Relaxed surfaces of Zr2NiGe2 (C2/m)

Miller indices refer to the conventional cell with roughly a = 10.0 Å, b = 4.0 Å, c = 9.7 Å, beta = 117.3°. A slab's termination, or an adsorbate's site, needn't be the most stable one. Unless it was free, the lattice is the bulk crystal's, which may come from another functional.

A (010) slab (20 Ge, 10 Ni and 20 Zr atoms), relaxed in RPBE:
50
Lattice="9.7967 0 0 4.6196 8.9043 0 0 0 23.001" pbc="T T F"
Ge 2.181 2.974 7.249
Ge 12.235 5.93 7.249
Ni 9.581 2.411 7.497
Ge 5.938 4.292 7.454
Ge 8.478 4.612 7.454
Ni 4.836 6.493 7.497
Zr 1.646 0.116 7.634
Zr 12.77 8.788 7.634
Zr 4.668 1.718 7.756
Zr 9.748 7.187 7.756
Zr 10.45 4.443 9.399
Zr 3.967 4.461 9.399
Ge 6.204 0.257 9.537
Ge 9.839 1.355 9.533
Ni 2.505 1.954 9.48
Zr 7.367 2.799 9.502
Zr 7.049 6.105 9.502
Ni 11.911 6.95 9.48
Ge 4.578 7.549 9.533
Ge 8.213 8.647 9.537
Zr 8.113 0.017 11.5
Zr 4.711 1.667 11.5
Ni 9.592 2.578 11.5
Ge 2.238 3.126 11.5
Ge 5.886 4.205 11.5
Ge 8.531 4.7 11.5
Ge 12.178 5.778 11.5
Ni 4.824 6.327 11.5
Zr 9.705 7.238 11.5
Zr 6.303 8.888 11.5
Ge 6.204 0.257 13.464
Ge 9.839 1.355 13.468
Ni 2.505 1.954 13.521
Zr 7.367 2.799 13.499
Zr 7.049 6.105 13.499
Ni 11.911 6.95 13.521
Ge 4.578 7.549 13.468
Ge 8.213 8.647 13.464
Zr 10.45 4.443 13.602
Zr 3.967 4.461 13.602
Zr 4.668 1.718 15.245
Zr 9.748 7.187 15.245
Zr 1.646 0.116 15.367
Zr 12.77 8.788 15.367
Ni 9.581 2.411 15.504
Ge 5.938 4.292 15.547
Ge 8.478 4.612 15.547
Ni 4.836 6.493 15.504
Ge 2.181 2.974 15.752
Ge 12.235 5.93 15.752

A (010) slab with H added as an adsorbate (20 Ge, 1 H, 10 Ni and 20 Zr atoms), relaxed in RPBE with the first 30 atoms held:
51
Lattice="9.7967 0 0 4.6196 8.9043 0 0 0 23.001" pbc="T T F"
Ge 2.181 2.974 5.999
Ge 12.235 5.93 5.999
Ni 9.581 2.411 6.247
Ge 5.938 4.292 6.204
Ge 8.478 4.612 6.204
Ni 4.836 6.493 6.247
Zr 1.646 0.116 6.384
Zr 12.77 8.788 6.384
Zr 4.668 1.718 6.506
Zr 9.748 7.187 6.506
Zr 10.45 4.443 8.149
Zr 3.967 4.461 8.149
Ni 2.505 1.954 8.23
Ni 11.911 6.95 8.23
Ge 6.204 0.257 8.287
Ge 9.839 1.355 8.283
Zr 7.367 2.799 8.252
Zr 7.049 6.105 8.252
Ge 4.578 7.549 8.283
Ge 8.213 8.647 8.287
Zr 8.113 0.017 10.25
Zr 4.711 1.667 10.25
Ni 9.592 2.578 10.25
Ge 2.238 3.126 10.25
Ge 5.886 4.205 10.25
Ge 8.531 4.7 10.25
Ge 12.178 5.778 10.25
Ni 4.824 6.327 10.25
Zr 9.705 7.238 10.25
Zr 6.303 8.888 10.25
Ge 8.224 8.648 12.14
Ge 6.212 0.263 12.223
Ge 9.846 1.346 12.233
Zr 7.058 6.109 12.249
Ge 4.587 7.547 12.227
Ni 2.496 1.957 12.278
Zr 7.372 2.799 12.254
Ni 11.903 6.952 12.277
Zr 10.441 4.44 12.35
Zr 3.951 4.466 12.365
Zr 4.636 1.649 14.031
Zr 9.674 7.262 14.03
Zr 1.756 0.092 14.122
Zr 12.776 8.781 14.119
Ni 4.796 6.453 14.247
Ni 9.596 2.42 14.251
Ge 5.938 4.269 14.255
Ge 8.488 4.624 14.322
Ge 2.179 3.003 14.494
Ge 12.168 5.941 14.499
H 8.434 8.847 15.037

A (010) slab with H added as an adsorbate (20 Ge, 1 H, 10 Ni and 20 Zr atoms), relaxed in RPBE with the first 30 atoms held:
51
Lattice="9.7967 0 0 4.6196 8.9043 0 0 0 23.001" pbc="T T F"
Ge 2.181 2.974 5.999
Ge 12.235 5.93 5.999
Ni 9.581 2.411 6.247
Ge 5.938 4.292 6.204
Ge 8.478 4.612 6.204
Ni 4.836 6.493 6.247
Zr 1.646 0.116 6.384
Zr 12.77 8.788 6.384
Zr 4.668 1.718 6.506
Zr 9.748 7.187 6.506
Zr 10.45 4.443 8.149
Zr 3.967 4.461 8.149
Ni 2.505 1.954 8.23
Ni 11.911 6.95 8.23
Ge 6.204 0.257 8.287
Ge 9.839 1.355 8.283
Zr 7.367 2.799 8.252
Zr 7.049 6.105 8.252
Ge 4.578 7.549 8.283
Ge 8.213 8.647 8.287
Zr 8.113 0.017 10.25
Zr 4.711 1.667 10.25
Ni 9.592 2.578 10.25
Ge 2.238 3.126 10.25
Ge 5.886 4.205 10.25
Ge 8.531 4.7 10.25
Ge 12.178 5.778 10.25
Ni 4.824 6.327 10.25
Zr 9.705 7.238 10.25
Zr 6.303 8.888 10.25
Ge 6.2 0.243 12.215
Ge 9.83 1.367 12.206
Zr 7.356 2.788 12.247
Ge 4.602 7.559 12.227
Ge 8.196 8.642 12.231
Ni 2.523 1.96 12.259
Zr 3.969 4.466 12.34
Zr 7.059 6.094 12.27
Ni 11.918 6.935 12.271
Zr 10.44 4.415 12.385
Zr 4.67 1.704 13.995
Zr 9.729 7.176 13.996
Zr 12.772 8.785 14.123
Zr 1.614 0.233 14.167
Ni 4.779 6.442 14.229
Ni 9.636 2.391 14.302
Ge 5.925 4.275 14.295
Ge 8.468 4.572 14.323
Ge 2.25 3.055 14.468
Ge 12.205 5.924 14.503
H 9.656 0.955 15.26

A (010) slab with H added as an adsorbate (20 Ge, 1 H, 10 Ni and 20 Zr atoms), relaxed in RPBE with the first 30 atoms held:
51
Lattice="9.7967 0 0 4.6196 8.9043 0 0 0 23.001" pbc="T T F"
Ge 2.181 2.974 5.999
Ge 12.235 5.93 5.999
Ni 9.581 2.411 6.247
Ge 5.938 4.292 6.204
Ge 8.478 4.612 6.204
Ni 4.836 6.493 6.247
Zr 1.646 0.116 6.384
Zr 12.77 8.788 6.384
Zr 4.668 1.718 6.506
Zr 9.748 7.187 6.506
Zr 10.45 4.443 8.149
Zr 3.967 4.461 8.149
Ni 2.505 1.954 8.23
Ni 11.911 6.95 8.23
Ge 6.204 0.257 8.287
Ge 9.839 1.355 8.283
Zr 7.367 2.799 8.252
Zr 7.049 6.105 8.252
Ge 4.578 7.549 8.283
Ge 8.213 8.647 8.287
Zr 8.113 0.017 10.25
Zr 4.711 1.667 10.25
Ni 9.592 2.578 10.25
Ge 2.238 3.126 10.25
Ge 5.886 4.205 10.25
Ge 8.531 4.7 10.25
Ge 12.178 5.778 10.25
Ni 4.824 6.327 10.25
Zr 9.705 7.238 10.25
Zr 6.303 8.888 10.25
Ge 6.208 0.253 12.21
Ge 9.829 1.357 12.216
Ge 4.587 7.547 12.216
Ge 8.209 8.652 12.21
Ni 2.499 1.961 12.276
Zr 7.366 2.796 12.253
Zr 7.051 6.108 12.253
Ni 11.918 6.943 12.276
Zr 10.453 4.422 12.356
Zr 3.963 4.482 12.356
Zr 4.683 1.655 14.041
Zr 9.733 7.249 14.041
Zr 1.63 0.135 14.107
Zr 12.786 8.769 14.107
Ni 9.608 2.424 14.254
Ge 5.936 4.284 14.285
Ge 8.481 4.621 14.285
Ni 4.809 6.48 14.254
Ge 2.22 2.987 14.5
Ge 12.196 5.917 14.5
H 4.898 0 15.23
